Relaxed structures from a DFT study of a vacancy of O next to interstitial H in Y2O3 (Ia-3)

They can include metastable forms, forms that only their symmetry keeps from distorting, and reference structures, such as a clean host or a free molecule. Many lattices were held, and may come from another functional. Learned potentials proposed many of the starting structures, and made any amorphous part.

A supercell with the defect (1 H, 95 O and 64 Y atoms, charge -1), relaxed in r2SCAN:
160
Lattice="0 -10.6089 -10.6089 -10.6089 10.6089 0 10.6089 0 -10.6089" pbc="T T T"
O 6.799 -6.655 -20.171
O 9.545 -9.135 -19.849
O 1.416 -1.037 -19.731
Y 7.614 -5.299 -18.563
Y -2.378 -0.09 -18.641
Y 5.305 -2.653 -18.221
Y -0.024 2.629 -18.226
O 9.227 -6.351 -17.407
O 3.928 -4.27 -17.413
O 1.378 1.037 -17.411
O 6.349 -6.786 -17.278
O 1.053 -3.819 -17.291
O -1.05 -1.508 -17.306
O 6.796 -3.923 -16.957
O 3.813 -1.384 -16.958
O -1.506 1.366 -16.965
Y 7.963 -7.623 -15.911
Y 5.306 -5.303 -15.908
Y 2.65 -2.998 -15.915
Y -2.651 -2.299 -15.894
Y -5.306 -0.001 -15.885
Y -0.013 0.001 -15.929
Y 2.648 2.307 -15.914
O 3.814 -6.682 -14.875
O -1.481 -3.926 -14.858
O 9.116 -3.926 -14.872
O 1.501 -1.377 -14.865
O -3.807 1.387 -14.844
O 6.34 -1.497 -14.571
O 4.255 -3.82 -14.545
O -4.256 -1.491 -14.492
O 1.042 1.489 -14.54
O -1.05 3.817 -14.537
O 3.919 -9.55 -14.406
O 6.681 -6.338 -14.415
O 1.379 -4.261 -14.421
O -1.371 -1.04 -14.415
O 3.93 1.042 -14.426
Y 5.307 -7.954 -13.602
Y 0.01 -2.643 -13.601
Y -2.305 -5.303 -13.261
Y 2.992 -5.309 -13.26
Y 7.624 0.006 -13.283
Y -2.992 0 -13.248
Y 2.334 0.005 -13.242
Y -2.315 5.325 -13.242
Y 0.001 -7.956 -12.917
Y -5.302 -2.655 -12.907
Y 5.31 -2.667 -12.941
Y -0.009 2.657 -12.925
O 1.374 -6.344 -12.099
O -3.922 -4.264 -12.095
O 6.672 -4.268 -12.082
O 3.958 -1.078 -12.093
O -6.678 -1.042 -12.101
O -1.374 1.043 -12.093
O 1.362 4.28 -12.108
O 4.243 -6.817 -11.996
O -1.037 -3.807 -11.984
O 1.048 -1.472 -11.983
O -4.261 1.491 -11.981
O 6.372 1.456 -11.98
O 4.248 3.821 -11.989
O -1.06 6.815 -11.979
O 6.837 -1.41 -11.772
O 1.507 -9.223 -11.665
O -1.495 -6.678 -11.654
O 3.804 -3.941 -11.657
O 1.479 1.412 -11.678
O -1.5 3.928 -11.651
O -3.811 -1.381 -11.637
Y 2.647 -7.617 -10.606
Y 0.001 -5.308 -10.605
Y -2.65 -2.996 -10.606
Y -7.95 -2.304 -10.611
Y 2.649 -2.307 -10.61
Y -10.588 0.008 -10.614
Y -5.302 -0.002 -10.607
Y 0.023 0.017 -10.592
Y -2.649 2.3 -10.606
Y 7.947 2.32 -10.61
Y 2.619 3.013 -10.622
Y -5.31 5.277 -10.616
Y -0.028 5.333 -10.613
Y 5.301 5.301 -10.607
Y 5.451 -0.155 -10.528
Y -2.723 7.669 -10.519
O 1.486 -3.935 -9.567
O -1.492 -1.377 -9.57
O -6.795 1.373 -9.568
O -3.816 3.886 -9.566
O 1.496 6.687 -9.57
O -1.363 9.213 -9.612
O 1.03 -6.807 -9.231
O -4.265 -3.809 -9.229
O -6.336 -1.494 -9.23
O 4.158 -1.477 -9.207
H 6.754 -1.452 -9.173
O -1.043 1.493 -9.222
O 1.021 3.84 -9.238
O -4.313 6.665 -9.212
O -1.385 -4.265 -9.118
O 1.346 -1.062 -9.094
O -3.925 1.03 -9.114
O 6.657 1.142 -9.097
O -6.694 4.237 -9.116
O 3.914 4.236 -9.129
O -1.395 6.36 -9.097
Y -0.007 -2.662 -8.298
Y -5.305 2.644 -8.302
Y 5.31 2.676 -8.264
Y 0.018 7.963 -8.31
Y 2.317 -5.305 -7.954
Y -7.605 -0.001 -7.956
Y -2.303 -0.003 -7.957
Y -3.005 5.285 -7.958
Y 2.303 5.3 -7.963
Y 2.932 -0.048 -7.903
Y -5.213 8.033 -7.673
Y 0.012 2.648 -7.615
O -3.924 -1.043 -6.807
O 1.364 1.038 -6.764
O -1.373 4.25 -6.791
O -6.671 6.353 -6.809
O 1.044 -3.818 -6.685
O -1.046 -1.495 -6.685
O -6.35 1.491 -6.684
O 4.256 1.486 -6.681
O -4.264 3.807 -6.68
O -3.903 9.612 -6.666
O -3.792 6.696 -6.353
O 3.853 -1.388 -6.324
O -1.495 1.377 -6.345
O -9.123 3.919 -6.349
O 1.493 3.925 -6.347
Y -2.651 -2.31 -5.309
Y -5.303 0.001 -5.31
Y -0.005 -0.004 -5.295
Y 2.652 2.308 -5.302
Y -2.654 2.999 -5.302
Y -10.608 5.302 -5.305
Y -5.304 5.319 -5.319
Y -0.003 5.307 -5.307
Y -7.936 7.609 -5.321
O 1.498 -1.381 -4.269
O -3.82 1.384 -4.271
O -6.793 3.923 -4.263
O 1.039 1.492 -3.921
O -1.041 3.814 -3.924
O -6.342 6.795 -3.922
O -1.374 -1.051 -3.82
O -3.926 4.259 -3.804
O -9.228 6.347 -3.818
Y -0.003 -2.657 -2.988
Y -5.306 2.636 -2.973
Y 2.31 -0.002 -2.657
Y -7.611 5.306 -2.659
O -1.367 1.049 -1.502
O -9.547 9.118 -1.388
O -6.795 6.682 -1.042
